Relaxed point defects in Sb2Se2S (R3m)

Each is one defect in a periodic cell, named by the atoms that it adds and removes. Nearby atoms may have rearranged, and its site needn't be the most stable one. Unless it was free, the lattice is the bulk crystal's, which may come from another functional.

One S vacancy (S9Sb20Se20, charge +2), relaxed in r2SCAN+rVV10:
49
Lattice="9.9585 -3.4497 0 -3.9834 2.2998 -9.5388 0 13.7989 0" pbc="T T T"
Sb 5.992 -1.155 -9.472
Sb 2.03 5.667 -9.482
Sb 0.06 2.368 -9.417
Sb -2.032 5.742 -9.449
Sb 0.066 9.21 -9.417
Sb -1.953 12.681 -9.284
Se 3.963 11.481 -8.092
Se 1.954 1.193 -8.022
Se 4.007 4.663 -8.023
Se -2.032 8.013 -8.006
Se 6.004 8.094 -7.996
Se 0.003 11.449 -7.957
Se 6.03 1.071 -7.88
Se 0.016 4.586 -7.87
Se 2.022 8.158 -7.942
Se -2.022 14.909 -7.804
S 3.906 -0.173 -5.336
S 1.946 10.286 -5.274
S 5.808 10.332 -5.308
S 0.129 13.789 -5.283
S 2.144 3.328 -5.208
S 6.002 3.626 -5.227
S 3.968 6.897 -5.237
S -0.138 6.984 -5.232
S -2.004 10.465 -5.187
Sb 5.804 -1.296 -4.095
Sb 0.206 2.172 -4.031
Sb 1.993 12.578 -3.964
Sb 7.95 2.496 -3.94
Sb 5.918 5.823 -3.918
Sb 3.943 9.185 -3.919
Sb 3.982 2.332 -3.775
Sb -0.006 9.2 -3.835
Sb 2.013 5.779 -3.671
Sb 8.013 9.105 -3.715
Se 1.859 1.227 -2.202
Se 4.164 11.623 -2.169
Se 7.916 4.406 -2.074
Se 3.933 4.567 -2.08
Se 1.974 8.039 -2.011
Se -0.038 11.502 -1.989
Se 0.02 4.606 -1.883
Se 6 8.111 -1.932
Se 8.017 -2.263 -1.825
Se 5.975 1.143 -1.688
Sb 6.055 10.389 -0.29
Sb 0.055 6.814 -0.176
Sb 7.938 0.011 -0.038
Sb 8.024 6.927 -0.014

One Se vacancy (S10Sb20Se19, charge +2), relaxed in r2SCAN+rVV10:
49
Lattice="9.9585 -3.4497 0 -3.9834 2.2998 -9.5388 0 13.7989 0" pbc="T T T"
Sb 2 5.873 -9.526
Sb -1.948 12.593 -9.507
Sb -3.807 2.341 -9.386
Sb -2.028 5.594 -9.32
Se 1.735 1.326 -8.18
Se 4.21 11.534 -8.089
Se 0.046 4.625 -7.965
Se 3.948 4.633 -8.034
Se -2.067 7.855 -8.017
Se 6.001 8.03 -8.008
Se 1.984 8.143 -7.988
Se -0.02 11.544 -8.024
Se -1.914 14.909 -7.995
Se 6.139 0.976 -7.736
S 3.767 0.188 -5.473
S 0.034 13.769 -5.261
S 1.912 3.371 -5.241
S 5.567 3.393 -5.154
S 0.027 6.843 -5.183
S 3.925 6.927 -5.203
S -2.013 10.3 -5.223
S 6.016 10.341 -5.192
S 2.1 10.719 -5.2
S -1.598 3.164 -5.067
Sb 3.756 2.222 -3.999
Sb 2.048 12.847 -4.007
Sb 7.979 9.039 -3.856
Sb 6.208 -1.311 -3.81
Sb 0.192 2.118 -3.774
Sb 5.715 5.608 -3.832
Sb 1.967 5.875 -3.814
Sb -0.106 9.279 -3.807
Sb 3.995 9.287 -3.809
Sb 8.172 2.236 -3.727
Se 8.009 4.559 -2.06
Se 7.905 -2.342 -2.024
Se -0.046 4.628 -1.993
Se 1.983 8.052 -2
Se -0.041 11.462 -2
Se 3.976 4.639 -1.882
Se 5.923 8.063 -1.936
Se 4.069 11.487 -1.936
Se 6.079 1.163 -1.808
Sb 5.883 10.367 -0.216
Sb 3.917 0.125 -0.148
Sb 7.826 0.102 -0.084
Sb -0.003 6.867 -0.077
Sb 4.027 6.856 -0.081
Sb 8.112 6.968 -0.051

One Se vacancy (S10Sb20Se19, charge -2), loosely relaxed in r2SCAN+rVV10:
49
Lattice="9.9585 -3.4497 0 -3.9834 2.2998 -9.5388 0 13.7989 0" pbc="T T T"
Sb -2.014 5.339 -9.487
Sb -2.052 12.678 -9.461
Sb 3.927 9.259 -9.364
Se 1.905 1.12 -8.121
Se 0.041 4.431 -7.975
Se 4.125 4.54 -8.01
Se -1.947 8.165 -7.996
Se 3.839 11.505 -8.018
Se -0.136 11.563 -8.03
Se -1.964 14.983 -7.986
Se 5.964 1.034 -7.883
Se 1.871 8.066 -7.936
Se 5.88 8.186 -7.908
S 2.082 3.342 -5.451
S 3.759 -0.04 -5.397
S 0.073 6.7 -5.262
S 0.076 13.927 -5.289
S 6.257 3.447 -5.227
S -2.026 3.484 -5.183
S 3.885 6.781 -5.221
S -2.089 10.377 -5.16
S 5.994 10.529 -5.179
S 1.77 10.585 -5.158
Sb 3.559 2.01 -3.99
Sb 0.512 2.143 -3.894
Sb 8.051 2.26 -3.898
Sb 2.015 5.87 -3.896
Sb 1.953 12.765 -3.895
Sb 6.172 -1.137 -3.792
Sb 5.997 5.534 -3.83
Sb 7.885 9.221 -3.809
Sb -0.064 9.433 -3.785
Sb 4.041 9.254 -3.701
Se 1.997 8.037 -2.077
Se 5.945 8.119 -2.116
Se 7.955 -2.287 -2.015
Se 3.899 11.411 -2.023
Se -0.149 11.482 -2.029
Se 7.898 4.607 -1.923
Se 6.039 1.189 -1.774
Se 3.996 4.499 -1.77
Se 0.069 4.595 -1.723
Sb 7.991 0.092 -0.136
Sb 0.524 0.354 -0.109
Sb 6.012 3.509 -0.135
Sb 5.982 10.324 -0.056
Sb 4.03 0.024 -0.042
Sb 0.08 6.766 -0.023
Sb 3.934 6.809 -0.02

One Sb vacancy (S10Sb19Se20, charge -3), relaxed in r2SCAN+rVV10:
49
Lattice="9.9585 -3.4497 0 -3.9834 2.2998 -9.5388 0 13.7989 0" pbc="T T T"
Sb 0.078 9.181 -9.512
Se -1.942 14.956 -8.059
Se 5.977 1.148 -8.016
Se 1.966 1.154 -8.03
Se 0.004 4.592 -8.046
Se 3.941 4.574 -8.038
Se 5.933 8.001 -7.996
Se -1.976 8.052 -7.959
Se 1.999 8.063 -7.986
Se 0.052 11.518 -8.004
Se 4.016 11.552 -7.991
S 3.793 0.075 -5.233
S 5.948 3.409 -5.218
S -1.931 3.535 -5.167
S 1.969 3.454 -5.173
S 4.006 6.85 -5.164
S 5.996 10.17 -5.222
S -1.98 10.331 -5.177
S 2.073 10.411 -5.193
S -0.088 13.814 -5.24
S 0.071 6.966 -5.132
Sb 3.887 2.187 -3.914
Sb -0.156 2.335 -3.868
Sb 4.114 9.233 -3.86
Sb 7.883 9.195 -3.911
Sb 2.016 12.704 -3.909
Sb 7.937 2.179 -3.838
Sb 5.961 5.669 -3.831
Sb 2.003 5.751 -3.78
Sb 0.058 9.2 -3.781
Se -0.023 4.589 -1.956
Se 7.957 -2.291 -1.908
Se 6.013 1.149 -1.911
Se 1.992 1.185 -1.915
Se 3.988 4.621 -1.914
Se 8.012 4.634 -1.895
Se 1.979 8.027 -1.916
Se 5.964 8.02 -1.937
Se 0.016 11.49 -1.853
Se 3.985 11.49 -1.908
Sb 3.964 -0.014 -0.091
Sb 7.953 -0.007 -0.074
Sb 6.012 3.361 -0.14
Sb 2.079 10.438 -0.134
Sb 9.885 10.387 -0.149
Sb 2.012 3.451 -0.01
Sb 0.044 6.942 -0.016
Sb 8.019 6.878 0.001
Sb 6.001 10.352 -0.029

One interstitial S atom (S11Sb20Se20, charge -2), loosely relaxed in r2SCAN+rVV10:
51
Lattice="9.9585 -3.4497 0 -3.9834 2.2998 -9.5388 0 13.7989 0" pbc="T T T"
Sb -0.016 2.377 -9.52
Sb 2.002 5.748 -9.487
Sb -1.987 5.845 -9.512
Se 0.343 11.348 -8.172
Se 5.784 7.995 -8.104
Se -2.026 15.178 -8.086
Se 1.951 1.092 -8.05
Se 5.876 1.198 -8.017
Se 3.967 4.558 -7.979
Se 2.03 8.027 -8.023
Se -2.009 8.09 -8.003
Se 4.07 11.511 -8.045
Se -0.045 4.646 -7.931
S -1.872 12.48 -6.717
S 3.902 -0.032 -5.165
S 6.003 3.349 -5.204
S -2.125 3.421 -5.208
S 2.063 3.621 -5.208
S 0.1 6.913 -5.227
S 3.973 6.972 -5.196
S 1.913 10.355 -5.163
S -1.962 9.901 -5.103
S 5.696 10.511 -5.125
S 0.234 14.056 -5.083
Sb 8.014 9.183 -4.438
Sb 7.869 2.166 -3.871
Sb 2.046 5.773 -3.906
Sb 5.89 -1.151 -3.757
Sb 3.961 2.312 -3.815
Sb 0.033 9.055 -3.815
Sb 3.917 9.195 -3.782
Sb 2.007 12.686 -3.756
Sb 0.006 2.376 -3.688
Sb 6.023 5.623 -3.736
Se 8.011 -2.243 -2.088
Se 5.95 8.003 -2.07
Se 2.001 1.218 -1.954
Se 5.974 1.249 -2.005
Se 3.956 4.481 -1.913
Se 7.897 4.541 -1.914
Se 0.002 4.642 -1.872
Se 2.006 8.083 -1.751
Se 0.062 11.466 -1.807
Se 3.946 11.532 -1.82
Sb 4.119 6.909 -0.178
Sb 7.964 -0.026 -0.069
Sb 0.014 0.066 -0.066
Sb 7.959 6.828 -0.105
Sb 6.104 10.286 -0.075
Sb 1.928 10.355 -0.116
Sb 9.931 3.388 -0.006

One interstitial S atom (S11Sb20Se20, charge -1, atomic moments summing to 0.6 μB), loosely relaxed in r2SCAN+rVV10:
51
Lattice="9.9585 -3.4497 0 -3.9834 2.2998 -9.5388 0 13.7989 0" pbc="T T T"
Sb 2.017 5.714 -9.49
Sb 5.925 5.677 -9.536
Sb -1.993 5.82 -9.471
Sb 0.005 2.314 -9.421
Se 0.347 11.261 -8.153
Se 5.76 8.002 -8.109
Se 4.078 11.558 -8.054
Se 1.979 1.067 -8.02
Se 5.904 1.215 -8.004
Se 3.95 4.563 -7.97
Se 1.994 8.002 -8.023
Se -2.007 8.087 -7.989
Se -2.042 15.07 -7.975
Se -0.02 4.595 -7.894
S -1.797 12.699 -6.765
S 0.028 6.914 -5.257
S 3.958 -0.124 -5.167
S -2.136 3.446 -5.189
S 6.035 3.365 -5.208
S 2.077 3.592 -5.189
S 3.943 6.941 -5.202
S -1.977 10.124 -5.221
S 1.892 10.312 -5.179
S 5.682 10.497 -5.16
S 0.317 14.097 -5.077
Sb 7.974 9.262 -4.43
Sb 7.875 2.192 -3.879
Sb 2.028 5.761 -3.914
Sb 0.006 9.109 -3.901
Sb 5.866 -1.14 -3.789
Sb 3.991 2.348 -3.776
Sb 5.994 5.684 -3.776
Sb 3.894 9.192 -3.774
Sb 0.071 2.368 -3.653
Sb 2.036 12.706 -3.733
Se 5.942 8.006 -2.097
Se 8.088 -2.284 -1.982
Se 2.039 1.217 -1.966
Se 5.937 1.199 -1.952
Se 3.968 4.487 -2.019
Se 7.887 4.575 -1.903
Se 0.023 4.635 -1.821
Se 1.954 8.074 -1.819
Se 0.038 11.478 -1.804
Se 3.935 11.496 -1.824
Sb 4.12 6.866 -0.16
Sb 1.88 10.314 -0.227
Sb 7.987 -0.032 -0.103
Sb 7.925 6.802 -0.113
Sb 6.083 10.276 -0.073
Sb 0.011 0.062 -0.029

One interstitial Se atom (S10Sb20Se21, charge -2), loosely relaxed in r2SCAN+rVV10:
51
Lattice="9.9585 -3.4497 0 -3.9834 2.2998 -9.5388 0 13.7989 0" pbc="T T T"
Sb -3.927 9.156 -9.461
Sb 5.668 12.349 -9.405
Se 6.004 1.222 -8.178
Se -1.962 7.875 -8.164
Se -0.126 4.6 -8.108
Se -0.091 11.679 -8.089
Se -2.135 14.943 -8.064
Se 1.853 1.232 -8.049
Se 3.989 4.545 -7.975
Se 1.871 7.833 -8.011
Se 6.439 7.629 -7.7
Sb 4.194 9.351 -7.53
Se 4.104 12.138 -7.308
S 1.603 10.205 -5.63
S -0.35 13.786 -5.462
S 4.348 0.769 -5.384
S -2.12 3.391 -5.269
S 1.829 3.558 -5.276
S 6.174 3.779 -5.254
S -0.02 6.856 -5.198
S 4.003 6.948 -5.194
S 6.142 9.991 -5.174
S -1.836 10.357 -5.069
Sb 1.807 12.621 -4.842
Sb 5.817 -0.776 -3.98
Sb 1.828 5.727 -3.914
Sb -0.263 2.358 -3.818
Sb 3.785 2.5 -3.803
Sb 7.889 2.557 -3.826
Sb 6.067 5.759 -3.778
Sb 4.164 9.062 -3.793
Sb 8.036 9.183 -3.777
Sb 0.12 9.398 -3.766
Se 0.802 11.801 -2.588
Se 2.029 1.058 -2.301
Se 7.832 -2.154 -2.079
Se 5.852 1.127 -2.07
Se -0.082 4.566 -2.065
Se 7.936 4.555 -1.986
Se 5.841 8.15 -1.996
Se 4.08 4.738 -1.827
Se 2.026 7.984 -1.839
Se 4.054 11.411 -1.691
Se 8.652 7.546 -0.453
Sb 3.858 -0.001 -0.155
Sb 1.978 3.339 -0.22
Sb 3.991 6.863 -0.183
Sb 7.954 -0.022 -0.042
Sb 6.005 3.449 -0.021
Sb 1.908 10.291 -0.042
Sb 5.831 10.446 -0.038

One interstitial Sb atom (S10Sb21Se20, charge +5), relaxed in r2SCAN+rVV10:
51
Lattice="9.9585 -3.4497 0 -3.9834 2.2998 -9.5388 0 13.7989 0" pbc="T T T"
Sb 5.917 -1.127 -9.517
Sb -2.008 5.674 -9.508
Sb -3.954 9.169 -9.488
Sb 2.111 12.752 -9.469
Sb 3.998 2.36 -9.412
Se 5.983 8.039 -8.156
Se -1.95 14.837 -8.162
Se 0.104 11.417 -8.083
Se 1.971 1.271 -7.951
Se -0.039 4.563 -8.039
Se -1.976 7.947 -7.988
Se 1.955 8.03 -8.039
Se 4.03 11.519 -7.975
Se 5.912 1.196 -7.937
Se 3.994 4.684 -7.944
Sb -1.874 12.525 -6.562
S 1.844 3.462 -5.262
S 0.003 6.895 -5.297
S 3.992 6.865 -5.277
S 2.052 10.169 -5.259
S 4.01 0.03 -5.221
S 5.958 3.631 -5.235
S -2.074 3.684 -5.239
S -1.978 10.479 -5.055
S -0.164 13.56 -5.058
S 6.272 10.134 -5.034
Sb 6.021 -0.881 -3.89
Sb 3.862 2.275 -3.853
Sb 7.922 2.451 -3.889
Sb 1.906 5.676 -3.942
Sb 3.921 9.015 -3.935
Sb 0.106 9.104 -3.924
Sb -0.064 2.488 -3.809
Sb 5.853 5.687 -3.806
Sb 2.12 12.557 -3.809
Sb 7.949 9.218 -3.321
Se 1.954 1.134 -2.135
Se 5.906 1.164 -2.074
Se -0.031 4.58 -2.098
Se 2.008 8.001 -2.067
Se 3.958 4.59 -1.987
Se 4.018 11.49 -2
Se 7.964 4.634 -1.857
Se 0.111 11.463 -1.856
Se 7.984 -2.224 -1.811
Se 5.918 8.078 -1.776
Sb 2.109 10.315 -0.436
Sb 4.047 0.046 -0.103
Sb 3.941 6.73 -0.075
Sb 7.886 6.897 -0.144
Sb 6.032 3.504 -0.016

One interstitial Sb atom (S10Sb21Se20, charge +3), loosely relaxed in r2SCAN+rVV10:
51
Lattice="9.9585 -3.4497 0 -3.9834 2.2998 -9.5388 0 13.7989 0" pbc="T T T"
Sb 5.976 -1.066 -9.494
Sb 5.956 5.695 -9.497
Sb -2.075 5.778 -9.536
Sb 0.072 9.088 -9.487
Sb 2.111 12.614 -9.488
Sb 3.853 2.329 -9.398
Sb -0.072 2.369 -9.432
Se 2.023 7.838 -8.07
Se 5.867 7.861 -8.069
Se 5.827 1.281 -7.955
Se 3.924 4.595 -7.977
Se -0.076 4.696 -8.022
Se -2.008 7.984 -7.964
Se 4.119 11.579 -7.986
Se 1.835 1.213 -7.88
Se -2.05 15.216 -7.947
Se 0.657 11.067 -7.741
Sb -1.559 12.287 -6.815
S 3.87 -0.023 -5.28
S 5.899 3.625 -5.259
S -2.119 3.727 -5.314
S 0.039 7.036 -5.277
S 1.78 3.672 -5.25
S 3.952 6.876 -5.184
S 6.263 10.072 -5.183
S -1.878 10.335 -5.211
S -0.088 13.509 -5.166
S 2.229 10.201 -5.133
Sb 5.983 -0.969 -4.022
Sb 7.781 2.403 -3.917
Sb 1.858 5.771 -3.903
Sb 0.115 9.148 -3.919
Sb 3.832 2.314 -3.836
Sb -0.078 2.515 -3.788
Sb 5.835 5.686 -3.821
Sb 4.082 9.067 -3.791
Sb 2.147 12.575 -3.845
Sb 7.942 9.322 -3.498
Se 5.845 1.129 -2.273
Se 1.913 1.244 -2.151
Se -0.146 4.547 -2.094
Se 7.855 -2.191 -2.004
Se 3.956 4.552 -2.02
Se 4.022 11.524 -1.964
Se 8.007 4.647 -1.871
Se 2.063 8.079 -1.911
Se 5.973 8.035 -1.739
Se 0.128 11.486 -1.736
Sb 2.076 10.345 -0.5
Sb 5.968 3.426 -0.106
Sb 7.999 6.799 -0.137

One interstitial Sb atom (S10Sb21Se20, charge +4, atomic moments summing to 0.7 μB), relaxed in r2SCAN+rVV10:
51
Lattice="9.9585 -3.4497 0 -3.9834 2.2998 -9.5388 0 13.7989 0" pbc="T T T"
Sb 5.971 -1.059 -9.498
Sb 5.951 5.704 -9.484
Sb 0.022 9.095 -9.516
Sb 3.875 2.32 -9.372
Sb -0.053 2.375 -9.43
Sb 2.095 12.613 -9.44
Se 5.822 7.848 -8.054
Se 1.986 7.885 -8.093
Se 5.871 1.267 -7.969
Se 3.93 4.595 -7.961
Se -0.085 4.704 -8.041
Se -1.996 7.987 -7.976
Se 4.114 11.56 -7.985
Se -2.047 15.184 -7.983
Se 1.853 1.213 -7.864
Se 0.64 11.042 -7.688
Sb -1.585 12.241 -6.782
S 3.881 0.031 -5.265
S 5.899 3.616 -5.275
S -2.096 3.701 -5.315
S 1.785 3.661 -5.261
S 0.101 7.021 -5.267
S 3.954 6.884 -5.217
S 6.186 10.039 -5.151
S -1.92 10.3 -5.199
S -0.161 13.509 -5.171
S 2.307 10.253 -5.133
Sb 6 -0.948 -4.019
Sb 7.796 2.402 -3.93
Sb 5.849 5.686 -3.864
Sb 1.904 5.774 -3.917
Sb 0.12 9.129 -3.885
Sb 2.149 12.553 -3.861
Sb 3.823 2.297 -3.833
Sb -0.064 2.539 -3.79
Sb 4.118 9.077 -3.791
Sb 7.923 9.331 -3.471
Se 5.87 1.134 -2.272
Se 1.926 1.252 -2.112
Se -0.144 4.561 -2.1
Se 7.833 -2.203 -1.994
Se 3.983 4.581 -1.97
Se 4.002 11.524 -1.996
Se 8.029 4.648 -1.917
Se 2.001 8.087 -1.915
Se 0.126 11.485 -1.772
Se 5.965 8.027 -1.737
Sb 2.077 10.372 -0.485
Sb 5.953 3.435 -0.093
Sb 1.927 3.48 -0.071
Sb 7.997 6.799 -0.139

S in place of one Sb atom (S11Sb19Se20, charge +1), loosely relaxed in r2SCAN+rVV10:
50
Lattice="9.9585 -3.4497 0 -3.9834 2.2998 -9.5388 0 13.7989 0" pbc="T T T"
Sb -2.027 5.756 -9.509
Sb 3.979 9.216 -9.4
Sb 5.957 5.768 -9.349
Se 5.982 1.127 -7.986
Se 1.973 1.169 -8.017
Se -0.028 4.603 -8.031
Se 3.931 4.628 -8.007
Se 1.899 8.08 -8.017
Se -0.003 11.541 -8.011
Se -1.859 14.881 -8.026
Se 5.916 8.048 -7.911
Se -2.026 8.073 -7.945
Se 4.022 11.449 -7.936
S 3.767 0.119 -5.337
S -1.894 3.078 -5.264
S 6.288 10.639 -5.272
S 1.875 3.365 -5.162
S 5.905 3.502 -5.187
S 3.848 6.901 -5.198
S -0.068 6.954 -5.198
S 1.993 10.368 -5.232
S -1.994 10.54 -5.219
S 0.086 13.752 -5.138
S 6.541 -1.375 -4.424
Sb 3.933 2.152 -3.945
Sb -0.024 9.24 -3.914
Sb 2.096 12.663 -3.933
Sb 1.883 5.743 -3.842
Sb 5.816 5.755 -3.81
Sb 3.859 9.125 -3.757
Sb 8.122 9.131 -3.789
Sb 0.104 2.238 -3.668
Sb 7.867 2.436 -3.732
Se 7.917 4.545 -2.083
Se 1.976 8.1 -2.124
Se -0.048 4.605 -1.952
Se 3.953 4.671 -1.951
Se -0.045 11.481 -1.964
Se 2.01 1.166 -1.912
Se 5.985 1.151 -1.909
Se 5.95 8.064 -1.924
Se 8.02 -2.322 -1.799
Se 4.045 11.446 -1.84
Sb 5.944 3.366 -0.165
Sb 7.965 -0.007 -0.083
Sb 4.037 6.887 -0.051
Sb 2.137 10.433 -0.062
Sb 5.951 10.351 -0.052
Sb -0.014 13.801 -0.075
Sb 4.024 -0.029 0

Se in place of one Sb atom (S10Sb19Se21, charge +1), loosely relaxed in r2SCAN+rVV10:
50
Lattice="9.9585 -3.4497 0 -3.9834 2.2998 -9.5388 0 13.7989 0" pbc="T T T"
Sb -1.982 5.74 -9.465
Sb 4.035 9.241 -9.474
Sb 2.035 5.768 -9.43
Sb -0.02 9.233 -9.431
Sb 2.123 12.627 -9.435
Se 6.045 1.009 -8.093
Se -2.078 15.033 -8.111
Se 2.09 1.055 -7.983
Se 3.951 4.707 -7.951
Se 5.961 8.114 -8.007
Se 0.02 11.452 -7.961
Se 4.116 11.529 -8.019
Se 0.014 4.597 -7.937
Se -2.136 8.104 -7.928
Se 1.983 8.082 -7.934
S -0.123 13.901 -5.406
S 2.033 3.372 -5.256
S -2.022 10.514 -5.289
S 4.135 -0.225 -5.206
S 5.819 3.171 -5.227
S -1.91 3.455 -5.212
S 3.93 6.939 -5.187
S -0.189 7.217 -5.198
S 6.038 10.348 -5.24
S 1.931 10.421 -5.234
Sb -0.018 2.266 -4.005
Sb 7.97 9.252 -4.037
Sb 3.983 2.244 -3.855
Sb 2.092 12.528 -3.906
Sb 6.018 -1.222 -3.83
Sb 7.911 2.336 -3.762
Sb 2.014 5.699 -3.812
Sb 5.913 5.795 -3.798
Sb 3.951 9.086 -3.77
Sb -0.105 9.262 -3.844
Se 3.921 4.596 -2.17
Se 5.886 7.951 -2.071
Se 7.869 4.634 -1.986
Se 1.969 8.04 -2.011
Se 3.953 11.53 -1.995
Se 6.006 1.15 -1.929
Se 0.004 4.639 -1.913
Se 8.108 -2.334 -1.755
Se 1.961 1.11 -1.711
Se 0.054 11.666 -1.746
Se 0.21 -0.019 -0.235
Sb 8.072 -0.118 -0.118
Sb 1.984 10.38 -0.083
Sb 4.03 0.011 -0.036
Sb 9.907 3.43 0.001

Sb in place of one S atom (S9Sb21Se20, charge -1), loosely relaxed in r2SCAN+rVV10:
50
Lattice="9.9585 -3.4497 0 -3.9834 2.2998 -9.5388 0 13.7989 0" pbc="T T T"
Sb 0.032 9.199 -9.497
Sb 2.089 12.677 -9.505
Se 5.927 1.255 -8.064
Se 2.068 1.127 -7.992
Se 0.007 4.604 -8.025
Se 3.926 4.609 -8.027
Se 1.983 8.034 -7.981
Se 5.936 8.003 -7.989
Se -1.99 8.073 -8.009
Se 0.021 11.473 -7.968
Se 4.05 11.548 -7.965
Se -1.932 14.893 -8.02
Sb -1.987 3.424 -5.717
S 3.987 -0.044 -5.21
S 2.024 3.411 -5.223
S 5.929 3.466 -5.243
S -0.035 6.993 -5.212
S 5.948 10.331 -5.186
S -2.004 10.396 -5.17
S 1.963 10.363 -5.162
S 0.075 13.759 -5.201
S 4.016 6.929 -5.149
Sb 0.013 2.263 -3.966
Sb 7.892 2.317 -3.999
Sb 5.934 -1.159 -3.947
Sb 3.955 2.277 -3.823
Sb 1.958 5.727 -3.769
Sb 5.962 5.776 -3.806
Sb -0.039 9.175 -3.809
Sb 3.986 9.179 -3.783
Sb 7.959 9.197 -3.781
Sb 1.982 12.598 -3.785
Se 5.975 1.186 -1.965
Se 0.011 4.597 -1.961
Se 3.949 4.611 -2.017
Se 1.969 7.99 -1.974
Se 5.981 8.052 -1.982
Se 7.997 -2.31 -1.881
Se 2.082 1.125 -1.852
Se -0.004 11.538 -1.901
Se 7.977 4.696 -1.849
Se 3.963 11.45 -1.836
Sb 4.003 0.016 -0.094
Sb 7.944 0.02 -0.073
Sb 5.995 3.428 -0.065
Sb 1.971 3.475 -0.103
Sb -0.021 13.803 -0.061
Sb 8.019 6.842 -0.007
Sb 0.007 6.923 -0.041
Sb 2.099 10.36 -0.035

Sb in place of one Se atom (S10Sb21Se19, charge -1), loosely relaxed in r2SCAN+rVV10:
50
Lattice="9.9585 -3.4497 0 -3.9834 2.2998 -9.5388 0 13.7989 0" pbc="T T T"
Sb 0.001 2.314 -9.359
Sb 4.003 2.306 -9.366
Sb 2.069 12.642 -9.333
Se 5.986 8.055 -8.078
Se 5.968 1.177 -7.996
Se 4.01 4.645 -7.997
Se -0.075 4.655 -7.977
Se -1.978 8.044 -8.05
Se 2.026 8.001 -8.027
Se 0.022 11.458 -7.989
Se 4.047 11.493 -7.951
Se -2.016 15 -7.988
Sb 1.992 1.164 -7.579
S 5.87 3.311 -5.279
S -2.16 3.515 -5.263
S 0.011 6.989 -5.289
S 4.125 7.004 -5.26
S -1.961 10.327 -5.266
S 4.013 -0.128 -5.177
S 1.891 3.591 -5.22
S 1.964 10.321 -5.235
S 6.072 10.34 -5.217
S -0.058 13.812 -5.197
Sb -0.033 9.176 -3.97
Sb 5.994 -1.175 -3.854
Sb 7.797 2.215 -3.935
Sb 1.821 5.692 -3.874
Sb 5.926 5.862 -3.862
Sb 4.009 9.138 -3.853
Sb 0.02 2.221 -3.79
Sb 4.045 2.285 -3.835
Sb 7.974 9.258 -3.84
Sb 2.072 12.565 -3.778
Se 5.931 1.191 -2.082
Se 0.015 4.665 -2.068
Se 5.943 7.969 -2.075
Se 7.968 -2.323 -1.98
Se 1.9 1.167 -2.044
Se 3.991 4.572 -1.988
Se 3.97 11.538 -1.958
Se 7.954 4.618 -1.876
Se 2.04 8.108 -1.896
Se 0.039 11.504 -1.865
Sb 2.051 10.359 -0.177
Sb 2.002 3.473 -0.064
Sb 5.997 3.482 -0.091
Sb 0.011 6.914 -0.114
Sb 0.035 13.791 -0.107
Sb 4.016 6.902 -0.038
Sb 8.028 6.856 -0.047
